Relaxed structures from a DFT study of interstitial H at the coincidence interface of NiAl(110) with Ru(0001)

They can include metastable forms and reference structures, such as a clean host or a free molecule. Learned potentials proposed many of the starting structures, and made any amorphous part.

A slab (Al56HNi56Ru60), relaxed in r2SCAN with the first 31 atoms held:
173
Lattice="0 8.0993 0 -11.4542 -4.0497 0 0 0 33.82" pbc="T T F"
Ru -9.828 -2.691 12.832
Ru -7.493 -1.33 12.831
Ru -9.79 0.003 12.825
Ru -7.493 1.337 12.831
Ru -2.93 1.274 12.824
Ru -9.828 2.698 12.832
Ru -0.677 2.729 12.812
Ru -5.188 2.769 12.822
Ru -7.566 4.053 12.847
Ru -5.188 5.337 12.822
Ru -0.677 5.376 12.812
Ru -2.93 6.832 12.824
Ru -5.289 0.003 12.898
Ru -0.582 0.003 12.871
Ru -2.924 4.053 12.949
Al -11.429 -2.158 15.034
Al -8.602 -2.04 15.035
Al -5.777 -1.868 15.041
Al -5.777 1.874 15.041
Al -8.602 2.047 15.035
Al -11.429 2.165 15.034
Al -2.874 2.255 15.046
Al -2.874 5.851 15.046
Ni -7.287 0.003 15.085
Ni -4.118 0.003 15.106
Ni -1.669 0.003 15.1
Ni -9.928 4.053 15.083
Ni -4.55 4.053 15.07
Ni -1.196 4.053 15.053
Ni -7.091 4.053 15.24
Ni -10.062 0.003 15.262
H -2.132 -0.001 5.428
Ru -8.251 -2.697 6.514
Ru -5.957 -1.355 6.516
Ru -10.541 -1.345 6.515
Ru -8.246 0.007 6.511
Ru -3.695 0.007 6.495
Ru -10.541 1.351 6.516
Ru -5.958 1.36 6.518
Ru -1.372 1.37 6.492
Ru -8.252 2.705 6.513
Ru -3.677 2.708 6.518
Ru -10.522 4.055 6.506
Ru -5.965 4.055 6.523
Ru -1.391 4.055 6.512
Ru -3.678 5.399 6.519
Ru -1.373 6.737 6.493
Ru -9.794 -2.691 8.586
Ru -7.503 -1.347 8.592
Ru -9.792 0.003 8.572
Ru -5.223 0.003 8.589
Ru -0.629 0.003 8.579
Ru -7.503 1.353 8.594
Ru -2.92 1.353 8.579
Ru -9.795 2.698 8.586
Ru -5.215 2.705 8.593
Ru -0.629 2.706 8.59
Ru -7.505 4.053 8.576
Ru -2.927 4.053 8.591
Ru -5.215 5.401 8.596
Ru -0.628 5.4 8.591
Ru -2.921 6.754 8.577
Ru -8.268 -2.7 10.734
Ru -10.558 -1.338 10.743
Ru -5.966 -1.35 10.733
Ru -8.263 0.003 10.734
Ru -3.707 0.003 10.696
Ru -10.559 1.343 10.743
Ru -1.387 1.345 10.74
Ru -5.966 1.356 10.731
Ru -8.268 2.707 10.735
Ru -3.672 2.701 10.74
Ru -10.546 4.053 10.695
Ru -5.994 4.053 10.742
Ru -1.404 4.053 10.687
Ru -3.671 5.404 10.739
Ru -1.386 6.76 10.741
Ni -10.041 -2.043 17.094
Ni -7.16 -2 17.095
Al -8.601 0.005 17.136
Al -5.716 0.005 17.074
Al -0.038 0.005 17.058
Ni -7.16 2.011 17.096
Ni -4.301 2.04 17.066
Ni -1.449 2.041 17.062
Ni -10.041 2.054 17.094
Al -8.59 4.056 17.119
Al -2.873 4.055 17.076
Ni -4.3 6.071 17.066
Ni -1.449 6.07 17.062
Al -2.88 0.006 17.159
Al -5.722 4.056 17.171
Al -0.026 4.056 17.158
Al -8.601 -2.017 19.129
Al -5.73 -2.014 19.128
Ni -10.037 0.008 19.141
Ni -7.156 0.008 19.114
Ni -4.311 0.008 19.135
Ni -1.437 0.008 19.127
Al -8.601 2.033 19.129
Al -5.73 2.03 19.129
Al -2.873 2.034 19.123
Al -0.018 2.029 19.124
Ni -10.044 4.058 19.104
Ni -7.169 4.058 19.144
Ni -4.289 4.058 19.139
Ni -1.457 4.058 19.137
Al -2.874 6.082 19.123
Al -0.018 6.086 19.123
Ni -10.034 -2.012 21.153
Ni -7.17 -2.018 21.155
Al -8.597 0.01 21.153
Al -5.739 0.01 21.157
Al -2.873 0.01 21.154
Al -0.008 0.01 21.152
Ni -10.035 2.032 21.153
Ni -7.169 2.038 21.156
Ni -4.304 2.034 21.158
Ni -1.442 2.033 21.158
Al -8.608 4.059 21.152
Al -5.734 4.06 21.159
Al -2.872 4.06 21.164
Al -0.014 4.06 21.157
Ni -4.303 6.085 21.16
Ni -1.442 6.086 21.156
Al -8.602 -2.013 23.172
Al -5.738 -2.014 23.175
Ni -10.033 0.011 23.195
Ni -7.17 0.011 23.192
Ni -4.306 0.011 23.192
Ni -1.44 0.012 23.19
Al -8.602 2.036 23.173
Al -5.738 2.036 23.175
Al -2.873 2.036 23.176
Al -0.01 2.036 23.174
Ni -10.033 4.061 23.191
Ni -7.172 4.061 23.193
Ni -4.305 4.061 23.195
Ni -1.441 4.061 23.197
Al -2.873 6.086 23.176
Al -0.01 6.086 23.174
Ni -10.032 -2.012 25.184
Ni -7.17 -2.013 25.183
Al -8.601 0.012 25.212
Al -5.738 0.012 25.212
Al -2.873 0.012 25.21
Al -0.01 0.012 25.212
Ni -10.033 2.037 25.184
Ni -7.17 2.038 25.184
Ni -4.306 2.037 25.184
Ni -1.442 2.038 25.186
Al -8.602 4.062 25.212
Al -5.738 4.062 25.212
Al -2.874 4.062 25.215
Al -0.01 4.062 25.213
Ni -4.306 6.087 25.186
Ni -1.441 6.087 25.184
Ni -10.032 0.013 27.126
Ni -7.171 0.013 27.124
Ni -4.304 0.013 27.123
Ni -1.443 0.013 27.124
Ni -10.032 4.063 27.123
Ni -7.169 4.063 27.124
Ni -4.309 4.063 27.126
Ni -1.44 4.063 27.126
Al -8.601 -2.012 27.306
Al -5.738 -2.011 27.306
Al -8.601 2.038 27.306
Al -5.738 2.037 27.306
Al -2.874 2.038 27.306
Al -0.01 2.037 27.306
Al -2.874 6.087 27.306
Al -0.01 6.088 27.307

A slab (Al56HNi56Ru60), relaxed in r2SCAN with the first 31 atoms held:
173
Lattice="0 8.0993 0 -11.4542 -4.0497 0 0 0 33.82" pbc="T T F"
Ru -9.828 -2.691 12.832
Ru -7.493 -1.33 12.831
Ru -9.79 0.003 12.825
Ru -7.493 1.337 12.831
Ru -2.93 1.274 12.824
Ru -9.828 2.698 12.832
Ru -0.677 2.729 12.812
Ru -5.188 2.769 12.822
Ru -7.566 4.053 12.847
Ru -5.188 5.337 12.822
Ru -0.677 5.376 12.812
Ru -2.93 6.832 12.824
Ru -5.289 0.003 12.898
Ru -0.582 0.003 12.871
Ru -2.924 4.053 12.949
Al -11.429 -2.158 15.034
Al -8.602 -2.04 15.035
Al -5.777 -1.868 15.041
Al -5.777 1.874 15.041
Al -8.602 2.047 15.035
Al -11.429 2.165 15.034
Al -2.874 2.255 15.046
Al -2.874 5.851 15.046
Ni -7.287 0.003 15.085
Ni -4.118 0.003 15.106
Ni -1.669 0.003 15.1
Ni -9.928 4.053 15.083
Ni -4.55 4.053 15.07
Ni -1.196 4.053 15.053
Ni -7.091 4.053 15.24
Ni -10.062 0.003 15.262
H -9.786 2.709 5.437
Ru -8.247 -2.69 6.515
Ru -10.544 -1.343 6.521
Ru -5.954 -1.35 6.514
Ru -8.243 -0.002 6.514
Ru -3.677 0.007 6.515
Ru -10.557 1.33 6.485
Ru -5.964 1.358 6.52
Ru -1.379 1.357 6.522
Ru -8.224 2.703 6.484
Ru -3.676 2.697 6.516
Ru -10.553 4.075 6.473
Ru -5.966 4.057 6.524
Ru -1.381 4.056 6.516
Ru -3.671 5.406 6.514
Ru -1.395 6.754 6.518
Ru -9.795 -2.692 8.592
Ru -7.506 -1.347 8.587
Ru -9.791 0.002 8.58
Ru -5.218 0.002 8.581
Ru -0.632 0.004 8.59
Ru -7.505 1.352 8.597
Ru -2.923 1.354 8.587
Ru -9.795 2.7 8.58
Ru -5.212 2.706 8.594
Ru -0.632 2.702 8.588
Ru -7.504 4.055 8.577
Ru -2.929 4.052 8.589
Ru -5.212 5.402 8.596
Ru -0.632 5.407 8.585
Ru -2.922 6.752 8.581
Ru -8.267 -2.7 10.735
Ru -10.559 -1.337 10.74
Ru -5.968 -1.349 10.731
Ru -8.262 0.003 10.734
Ru -3.708 0.003 10.701
Ru -10.56 1.343 10.736
Ru -1.39 1.345 10.745
Ru -5.967 1.355 10.728
Ru -8.267 2.707 10.729
Ru -3.671 2.702 10.744
Ru -10.546 4.052 10.695
Ru -5.996 4.053 10.74
Ru -1.403 4.055 10.681
Ru -3.671 5.405 10.743
Ru -1.39 6.76 10.746
Ni -10.041 -2.045 17.094
Ni -7.16 -2.001 17.096
Al -8.601 0.003 17.135
Al -5.716 0.003 17.073
Al -0.038 0.003 17.057
Ni -7.16 2.009 17.096
Ni -4.301 2.038 17.066
Ni -1.449 2.039 17.064
Ni -10.041 2.053 17.093
Al -8.59 4.054 17.119
Al -2.874 4.053 17.076
Ni -4.3 6.068 17.066
Ni -1.449 6.068 17.064
Al -2.88 0.004 17.159
Al -5.722 4.053 17.171
Al -0.025 4.054 17.157
Al -8.602 -2.021 19.129
Al -5.73 -2.019 19.128
Ni -10.037 0.004 19.141
Ni -7.156 0.004 19.115
Ni -4.311 0.004 19.135
Ni -1.437 0.004 19.126
Al -8.601 2.029 19.129
Al -5.73 2.026 19.129
Al -2.874 2.03 19.123
Al -0.018 2.025 19.124
Ni -10.044 4.054 19.104
Ni -7.169 4.054 19.145
Ni -4.289 4.053 19.139
Ni -1.457 4.054 19.136
Al -2.874 6.077 19.123
Al -0.018 6.082 19.123
Ni -10.035 -2.018 21.153
Ni -7.17 -2.024 21.155
Al -8.597 0.004 21.153
Al -5.739 0.003 21.157
Al -2.873 0.004 21.154
Al -0.008 0.004 21.152
Ni -10.035 2.025 21.153
Ni -7.169 2.032 21.156
Ni -4.304 2.028 21.159
Ni -1.442 2.027 21.158
Al -8.609 4.053 21.152
Al -5.734 4.053 21.159
Al -2.872 4.053 21.164
Al -0.014 4.053 21.158
Ni -4.303 6.079 21.16
Ni -1.442 6.08 21.156
Al -8.602 -2.021 23.173
Al -5.738 -2.022 23.175
Ni -10.033 0.003 23.195
Ni -7.17 0.003 23.192
Ni -4.307 0.003 23.192
Ni -1.44 0.004 23.191
Al -8.602 2.028 23.173
Al -5.738 2.028 23.175
Al -2.873 2.028 23.177
Al -0.01 2.028 23.174
Ni -10.033 4.053 23.191
Ni -7.172 4.053 23.194
Ni -4.305 4.053 23.196
Ni -1.441 4.053 23.197
Al -2.873 6.078 23.176
Al -0.01 6.078 23.174
Ni -10.033 -2.021 25.184
Ni -7.17 -2.022 25.184
Al -8.601 0.004 25.212
Al -5.738 0.003 25.212
Al -2.874 0.003 25.21
Al -0.01 0.003 25.212
Ni -10.033 2.028 25.185
Ni -7.17 2.029 25.184
Ni -4.306 2.028 25.184
Ni -1.442 2.029 25.186
Al -8.602 4.053 25.212
Al -5.738 4.053 25.212
Al -2.874 4.053 25.216
Al -0.01 4.053 25.214
Ni -4.306 6.078 25.186
Ni -1.441 6.078 25.185
Ni -10.032 0.004 27.126
Ni -7.171 0.003 27.124
Ni -4.304 0.003 27.124
Ni -1.443 0.004 27.124
Ni -10.033 4.053 27.124
Ni -7.169 4.053 27.125
Ni -4.309 4.053 27.126
Ni -1.44 4.053 27.127
Al -8.601 -2.022 27.307
Al -5.738 -2.021 27.306
Al -8.601 2.029 27.307
Al -5.738 2.027 27.307
Al -2.874 2.029 27.307
Al -0.01 2.028 27.307
Al -2.874 6.078 27.306
Al -0.01 6.079 27.307

A slab (Al56HNi56Ru60), relaxed in r2SCAN with the first 31 atoms held:
173
Lattice="0 8.0993 0 -11.4542 -4.0497 0 0 0 33.82" pbc="T T F"
Ru -9.828 -2.691 12.832
Ru -7.493 -1.33 12.831
Ru -9.79 0.003 12.825
Ru -7.493 1.337 12.831
Ru -2.93 1.274 12.824
Ru -9.828 2.698 12.832
Ru -0.677 2.729 12.812
Ru -5.188 2.769 12.822
Ru -7.566 4.053 12.847
Ru -5.188 5.337 12.822
Ru -0.677 5.376 12.812
Ru -2.93 6.832 12.824
Ru -5.289 0.003 12.898
Ru -0.582 0.003 12.871
Ru -2.924 4.053 12.949
Al -11.429 -2.158 15.034
Al -8.602 -2.04 15.035
Al -5.777 -1.868 15.041
Al -5.777 1.874 15.041
Al -8.602 2.047 15.035
Al -11.429 2.165 15.034
Al -2.874 2.255 15.046
Al -2.874 5.851 15.046
Ni -7.287 0.003 15.085
Ni -4.118 0.003 15.106
Ni -1.669 0.003 15.1
Ni -9.928 4.053 15.083
Ni -4.55 4.053 15.07
Ni -1.196 4.053 15.053
Ni -7.091 4.053 15.24
Ni -10.062 0.003 15.262
Ru -8.252 -2.699 6.512
Ru -5.961 -1.35 6.513
Ru -10.545 -1.343 6.512
Ru -8.248 0.007 6.511
Ru -3.679 0.006 6.515
Ru -10.545 1.35 6.512
Ru -5.961 1.357 6.514
Ru -1.383 1.356 6.515
Ru -8.253 2.706 6.512
Ru -3.672 2.698 6.514
Ru -10.537 4.055 6.504
Ru -5.963 4.056 6.519
Ru -1.384 4.056 6.508
Ru -3.673 5.41 6.515
Ru -1.382 6.751 6.515
Ru -9.795 -2.693 8.586
Ru -7.506 -1.347 8.592
Ru -9.793 0.003 8.574
Ru -5.219 0.003 8.579
Ru -0.631 0.003 8.587
Ru -7.506 1.354 8.593
Ru -2.922 1.354 8.585
Ru -9.795 2.699 8.586
Ru -5.214 2.706 8.591
Ru -0.631 2.7 8.581
Ru -7.505 4.053 8.573
Ru -2.928 4.053 8.587
Ru -5.214 5.4 8.594
Ru -0.631 5.406 8.581
Ru -2.923 6.753 8.584
Ru -8.268 -2.701 10.733
Ru -10.56 -1.337 10.742
Ru -5.967 -1.349 10.73
Ru -8.264 0.003 10.732
Ru -3.708 0.003 10.7
Ru -10.56 1.343 10.741
Ru -1.39 1.346 10.745
Ru -5.967 1.355 10.729
Ru -8.268 2.707 10.734
Ru -3.672 2.702 10.743
Ru -10.546 4.053 10.699
Ru -5.995 4.053 10.741
Ru -1.402 4.053 10.681
Ru -3.672 5.404 10.742
Ru -1.39 6.76 10.745
Ni -10.041 -2.045 17.093
Ni -7.161 -2.002 17.095
Al -8.6 0.003 17.135
Al -5.717 0.003 17.074
Al -0.038 0.003 17.058
Ni -7.16 2.009 17.095
Ni -4.301 2.038 17.067
Ni -1.449 2.038 17.064
Ni -10.04 2.052 17.093
Al -8.59 4.054 17.119
Al -2.874 4.053 17.076
Ni -4.3 6.069 17.066
Ni -1.449 6.068 17.063
Al -2.879 0.004 17.159
Al -5.722 4.053 17.171
Al -0.026 4.053 17.158
Al -8.601 -2.021 19.129
Al -5.732 -2.019 19.128
Ni -10.036 0.004 19.141
Ni -7.158 0.004 19.117
Ni -4.313 0.003 19.135
Ni -1.436 0.004 19.127
Al -8.601 2.029 19.13
Al -5.731 2.027 19.128
Al -2.874 2.03 19.123
Al -0.017 2.025 19.124
Ni -10.042 4.054 19.105
Ni -7.171 4.054 19.144
Ni -4.29 4.054 19.141
Ni -1.456 4.054 19.139
Al -2.874 6.078 19.122
Al -0.016 6.082 19.123
Al -0.005 0.004 21.15
Ni -10.034 -2.016 21.155
Ni -7.17 -2.025 21.158
Al -8.595 0.005 21.155
Al -5.742 0.005 21.155
Al -2.873 0.005 21.154
Ni -10.034 2.025 21.156
Ni -7.17 2.034 21.158
Ni -4.305 2.028 21.157
Ni -1.441 2.026 21.156
Al -8.609 4.054 21.153
Al -5.734 4.054 21.159
Al -2.872 4.054 21.165
Al -0.014 4.054 21.158
Ni -4.305 6.081 21.155
Ni -1.44 6.082 21.151
Al -8.602 -2.02 23.174
Al -5.735 -2.021 23.179
Ni -10.032 0.004 23.192
Ni -7.165 0.004 23.195
Ni -4.316 0.005 23.181
Ni -1.431 0.006 23.18
Al -8.601 2.029 23.175
Al -5.736 2.03 23.18
Al -2.873 2.028 23.176
Al -0.012 2.029 23.179
Ni -10.037 4.054 23.193
Ni -7.172 4.054 23.19
Ni -4.302 4.055 23.194
Ni -1.443 4.055 23.195
Al -2.873 6.081 23.172
Al -0.012 6.079 23.177
Ni -10.032 -2.024 25.186
Ni -7.17 -2.019 25.184
Al -8.602 0.004 25.214
Al -5.732 0.003 25.229
Al -2.873 0.004 25.164
Al -0.016 0.003 25.228
Ni -10.032 2.031 25.184
Ni -7.17 2.026 25.186
Ni -4.303 2.022 25.204
Ni -1.444 2.022 25.205
Al -8.6 4.053 25.213
Al -5.743 4.053 25.204
Al -2.873 4.051 25.206
Al -0.004 4.053 25.206
Ni -4.298 6.082 25.199
Ni -1.448 6.082 25.198
Ni -10.037 0.003 27.127
Ni -7.179 0.003 27.129
Ni -10.024 4.052 27.128
Ni -7.163 4.052 27.126
Ni -4.332 4.058 27.123
Ni -1.416 4.057 27.124
Ni -4.226 0.011 27.155
Ni -1.52 0.011 27.155
Al -8.601 -2.022 27.308
Al -5.746 -2.013 27.299
Al -8.6 2.028 27.309
Al -5.742 2.02 27.306
Al -0.005 2.02 27.307
Al -2.874 2.097 27.284
Al -2.873 6.012 27.282
Al -0.002 6.086 27.3
H -2.874 -0.273 28.108

A slab (Al56HNi56Ru60), relaxed in r2SCAN with the first 31 atoms held:
173
Lattice="0 8.0993 0 -11.4542 -4.0497 0 0 0 33.82" pbc="T T F"
Ru -9.828 -2.691 12.832
Ru -7.493 -1.33 12.831
Ru -9.79 0.003 12.825
Ru -7.493 1.337 12.831
Ru -2.93 1.274 12.824
Ru -9.828 2.698 12.832
Ru -0.677 2.729 12.812
Ru -5.188 2.769 12.822
Ru -7.566 4.053 12.847
Ru -5.188 5.337 12.822
Ru -0.677 5.376 12.812
Ru -2.93 6.832 12.824
Ru -5.289 0.003 12.898
Ru -0.582 0.003 12.871
Ru -2.924 4.053 12.949
Al -11.429 -2.158 15.034
Al -8.602 -2.04 15.035
Al -5.777 -1.868 15.041
Al -5.777 1.874 15.041
Al -8.602 2.047 15.035
Al -11.429 2.165 15.034
Al -2.874 2.255 15.046
Al -2.874 5.851 15.046
Ni -7.287 0.003 15.085
Ni -4.118 0.003 15.106
Ni -1.669 0.003 15.1
Ni -9.928 4.053 15.083
Ni -4.55 4.053 15.07
Ni -1.196 4.053 15.053
Ni -7.091 4.053 15.24
Ni -10.062 0.003 15.262
Ru -8.252 -2.699 6.512
Ru -5.961 -1.35 6.513
Ru -10.545 -1.343 6.512
Ru -8.248 0.007 6.511
Ru -3.679 0.006 6.515
Ru -10.544 1.35 6.512
Ru -5.961 1.357 6.514
Ru -1.383 1.356 6.515
Ru -8.252 2.706 6.512
Ru -3.672 2.698 6.515
Ru -10.537 4.055 6.505
Ru -5.963 4.056 6.519
Ru -1.384 4.056 6.508
Ru -3.673 5.41 6.515
Ru -1.382 6.751 6.515
Ru -9.795 -2.693 8.586
Ru -7.506 -1.347 8.592
Ru -9.793 0.003 8.574
Ru -5.219 0.003 8.579
Ru -0.631 0.003 8.587
Ru -7.506 1.354 8.593
Ru -2.922 1.354 8.585
Ru -9.795 2.699 8.586
Ru -5.214 2.706 8.591
Ru -0.631 2.7 8.581
Ru -7.505 4.053 8.574
Ru -2.928 4.053 8.587
Ru -5.214 5.4 8.594
Ru -0.631 5.406 8.581
Ru -2.923 6.753 8.584
Ru -8.268 -2.7 10.733
Ru -10.56 -1.337 10.742
Ru -5.967 -1.349 10.73
Ru -8.264 0.003 10.732
Ru -3.708 0.003 10.7
Ru -10.56 1.343 10.741
Ru -1.39 1.345 10.745
Ru -5.967 1.355 10.729
Ru -8.268 2.707 10.734
Ru -3.672 2.702 10.743
Ru -10.546 4.053 10.699
Ru -5.995 4.053 10.741
Ru -1.402 4.053 10.68
Ru -3.672 5.404 10.742
Ru -1.39 6.76 10.745
Ni -10.042 -2.045 17.093
Ni -7.16 -2.002 17.096
Al -8.601 0.003 17.136
Al -5.716 0.004 17.074
Al -0.038 0.003 17.057
Ni -7.16 2.009 17.096
Ni -4.301 2.038 17.067
Ni -1.449 2.038 17.062
Ni -10.041 2.052 17.093
Al -8.591 4.054 17.119
Al -2.873 4.053 17.076
Ni -4.299 6.069 17.066
Ni -1.449 6.068 17.063
Al -2.88 0.004 17.159
Al -5.722 4.053 17.171
Al -0.026 4.054 17.157
Al -8.603 -2.02 19.128
Al -5.73 -2.018 19.127
Ni -10.039 0.005 19.14
Ni -7.157 0.004 19.117
Ni -4.311 0.005 19.137
Ni -1.436 0.004 19.125
Al -8.602 2.029 19.129
Al -5.73 2.027 19.129
Al -2.873 2.03 19.122
Al -0.018 2.025 19.124
Ni -10.046 4.054 19.105
Ni -7.171 4.055 19.145
Ni -4.287 4.055 19.139
Ni -1.455 4.054 19.138
Al -2.872 6.078 19.122
Al -0.018 6.083 19.124
Ni -7.171 -2.025 21.15
Al -8.611 4.054 21.15
Ni -10.035 -2.016 21.155
Al -8.597 0.005 21.153
Al -5.739 0.004 21.157
Al -2.873 0.004 21.153
Al -0.007 0.005 21.153
Ni -10.036 2.025 21.155
Ni -7.171 2.034 21.155
Ni -4.302 2.029 21.157
Ni -1.442 2.026 21.159
Al -5.734 4.054 21.159
Al -2.869 4.054 21.162
Al -0.015 4.054 21.159
Ni -4.301 6.078 21.155
Ni -1.441 6.082 21.158
Al -8.6 -2.02 23.176
Al -5.738 -2.022 23.17
Ni -10.033 0.005 23.192
Ni -7.168 0.003 23.189
Ni -4.308 0.003 23.189
Ni -1.44 0.005 23.187
Al -8.6 2.028 23.178
Al -5.738 2.03 23.174
Al -2.875 2.028 23.181
Al -0.011 2.029 23.176
Ni -10.029 4.054 23.193
Ni -7.182 4.053 23.183
Ni -4.295 4.054 23.185
Ni -1.445 4.054 23.199
Al -2.875 6.08 23.18
Al -0.009 6.08 23.176
Ni -10.033 -2.022 25.184
Ni -7.163 -2.024 25.197
Al -8.605 0.006 25.204
Al -5.738 0.008 25.202
Al -2.869 0.006 25.203
Al -0.012 0.006 25.213
Ni -10.033 2.033 25.186
Ni -7.167 2.038 25.203
Ni -4.309 2.037 25.203
Ni -1.442 2.034 25.187
Al -8.596 4.056 25.228
Al -5.738 4.055 25.166
Al -2.879 4.056 25.232
Al -0.008 4.055 25.215
Ni -4.313 6.076 25.199
Ni -1.441 6.077 25.185
Ni -10.027 0.007 27.127
Ni -7.194 0.002 27.121
Ni -4.281 0.001 27.121
Ni -1.449 0.007 27.125
Ni -10.04 4.056 27.128
Ni -1.432 4.057 27.131
Ni -7.092 4.049 27.155
Ni -4.385 4.049 27.156
Al -8.609 -2.027 27.3
Al -5.738 -1.953 27.28
Al -8.605 2.039 27.306
Al -5.738 1.962 27.283
Al -2.87 2.039 27.306
Al -0.01 2.031 27.309
Al -2.866 6.073 27.299
Al -0.009 6.082 27.308
H -5.738 4.325 28.11

A slab (Al56HNi56Ru60), relaxed in r2SCAN with the first 31 atoms held:
173
Lattice="0 8.0993 0 -11.4542 -4.0497 0 0 0 33.82" pbc="T T F"
Ru -9.828 -2.691 12.832
Ru -7.493 -1.33 12.831
Ru -9.79 0.003 12.825
Ru -7.493 1.337 12.831
Ru -2.93 1.274 12.824
Ru -9.828 2.698 12.832
Ru -0.677 2.729 12.812
Ru -5.188 2.769 12.822
Ru -7.566 4.053 12.847
Ru -5.188 5.337 12.822
Ru -0.677 5.376 12.812
Ru -2.93 6.832 12.824
Ru -5.289 0.003 12.898
Ru -0.582 0.003 12.871
Ru -2.924 4.053 12.949
Al -11.429 -2.158 15.034
Al -8.602 -2.04 15.035
Al -5.777 -1.868 15.041
Al -5.777 1.874 15.041
Al -8.602 2.047 15.035
Al -11.429 2.165 15.034
Al -2.874 2.255 15.046
Al -2.874 5.851 15.046
Ni -7.287 0.003 15.085
Ni -4.118 0.003 15.106
Ni -1.669 0.003 15.1
Ni -9.928 4.053 15.083
Ni -4.55 4.053 15.07
Ni -1.196 4.053 15.053
Ni -7.091 4.053 15.24
Ni -10.062 0.003 15.262
Ru -8.252 -2.7 6.513
Ru -5.961 -1.351 6.513
Ru -10.545 -1.344 6.512
Ru -8.248 0.006 6.511
Ru -3.679 0.005 6.515
Ru -10.545 1.349 6.512
Ru -5.961 1.357 6.514
Ru -1.383 1.355 6.515
Ru -8.253 2.706 6.512
Ru -3.672 2.697 6.514
Ru -10.538 4.054 6.504
Ru -5.963 4.055 6.519
Ru -1.384 4.055 6.509
Ru -3.673 5.409 6.515
Ru -1.383 6.751 6.515
Ru -9.795 -2.693 8.586
Ru -7.506 -1.348 8.592
Ru -9.793 0.002 8.574
Ru -5.219 0.002 8.579
Ru -0.631 0.003 8.587
Ru -7.506 1.353 8.593
Ru -2.922 1.353 8.585
Ru -9.796 2.699 8.586
Ru -5.214 2.705 8.591
Ru -0.631 2.7 8.581
Ru -7.505 4.052 8.574
Ru -2.928 4.052 8.588
Ru -5.214 5.4 8.594
Ru -0.631 5.406 8.581
Ru -2.923 6.752 8.584
Ru -8.268 -2.701 10.733
Ru -10.56 -1.337 10.742
Ru -5.967 -1.349 10.73
Ru -8.264 0.003 10.733
Ru -3.708 0.003 10.7
Ru -10.56 1.343 10.741
Ru -1.39 1.345 10.745
Ru -5.967 1.355 10.729
Ru -8.268 2.707 10.734
Ru -3.672 2.701 10.743
Ru -10.547 4.052 10.699
Ru -5.995 4.053 10.741
Ru -1.402 4.053 10.68
Ru -3.672 5.404 10.742
Ru -1.39 6.76 10.745
Ni -10.042 -2.042 17.094
Ni -7.16 -1.999 17.096
Al -8.6 0.006 17.136
Al -5.716 0.006 17.074
Al -0.039 0.005 17.058
Ni -7.16 2.011 17.095
Ni -4.302 2.041 17.065
Ni -1.448 2.041 17.063
Ni -10.041 2.055 17.093
Al -8.59 4.056 17.119
Al -2.874 4.056 17.075
Ni -4.299 6.071 17.068
Ni -1.45 6.07 17.064
Al -2.88 0.007 17.159
Al -5.722 4.057 17.171
Al -0.026 4.057 17.158
Al -8.601 -2.016 19.13
Al -5.729 -2.012 19.131
Ni -10.037 0.009 19.14
Ni -7.156 0.01 19.117
Ni -4.311 0.013 19.138
Ni -1.438 0.01 19.128
Al -8.602 2.035 19.129
Al -5.732 2.032 19.126
Al -2.873 2.036 19.121
Al -0.018 2.031 19.124
Ni -10.045 4.059 19.103
Ni -7.169 4.06 19.145
Ni -4.289 4.06 19.14
Ni -1.458 4.06 19.137
Al -2.875 6.084 19.125
Al -0.019 6.088 19.124
Ni -4.304 2.033 21.148
Al -8.609 4.061 21.149
Ni -10.034 -2.01 21.152
Ni -7.167 -2.016 21.158
Al -8.597 0.012 21.154
Al -5.738 0.01 21.159
Al -2.874 0.01 21.156
Al -0.008 0.011 21.152
Ni -10.036 2.033 21.152
Ni -7.167 2.039 21.156
Ni -1.444 2.034 21.158
Al -5.734 4.061 21.16
Al -2.873 4.061 21.165
Al -0.014 4.061 21.155
Ni -4.304 6.085 21.168
Ni -1.445 6.088 21.159
Al -8.602 -2.012 23.171
Al -5.734 -2.012 23.187
Ni -10.035 0.013 23.192
Ni -7.166 0.013 23.194
Ni -4.307 0.01 23.194
Ni -1.444 0.013 23.191
Al -8.603 2.037 23.17
Al -5.737 2.037 23.174
Al -2.874 2.036 23.176
Al -0.009 2.037 23.172
Ni -10.03 4.063 23.187
Ni -7.171 4.062 23.189
Ni -4.305 4.056 23.192
Ni -1.442 4.062 23.193
Al -2.877 6.088 23.189
Al -0.01 6.087 23.172
Ni -10.033 -2.013 25.184
Ni -7.18 -2.01 25.186
Al -8.609 0.012 25.203
Al -5.741 0.022 25.221
Al -2.871 0.022 25.218
Al -0.001 0.011 25.202
Ni -10.032 2.035 25.185
Ni -7.176 2.036 25.186
Ni -1.436 2.035 25.189
Ni -4.307 2.052 25.181
Al -8.601 4.06 25.212
Al -5.741 4.073 25.204
Al -2.872 4.073 25.208
Al -0.011 4.06 25.213
Ni -4.306 6.123 25.235
Ni -1.432 6.089 25.188
Ni -10.032 0.006 27.127
Ni -7.205 0.005 27.114
Ni -1.408 0.003 27.112
Ni -10.033 4.055 27.125
Ni -7.17 4.052 27.13
Ni -4.309 4.07 27.105
Ni -1.439 4.051 27.131
Ni -4.303 0.011 27.18
Al -8.606 -2.024 27.312
Al -5.754 -2.023 27.304
Al -8.606 2.034 27.314
Al -5.738 2.04 27.287
Al -2.875 2.042 27.286
Al -0.005 2.033 27.314
Al -2.858 6.073 27.303
Al -0.004 6.075 27.313
H -4.282 1.003 28.361
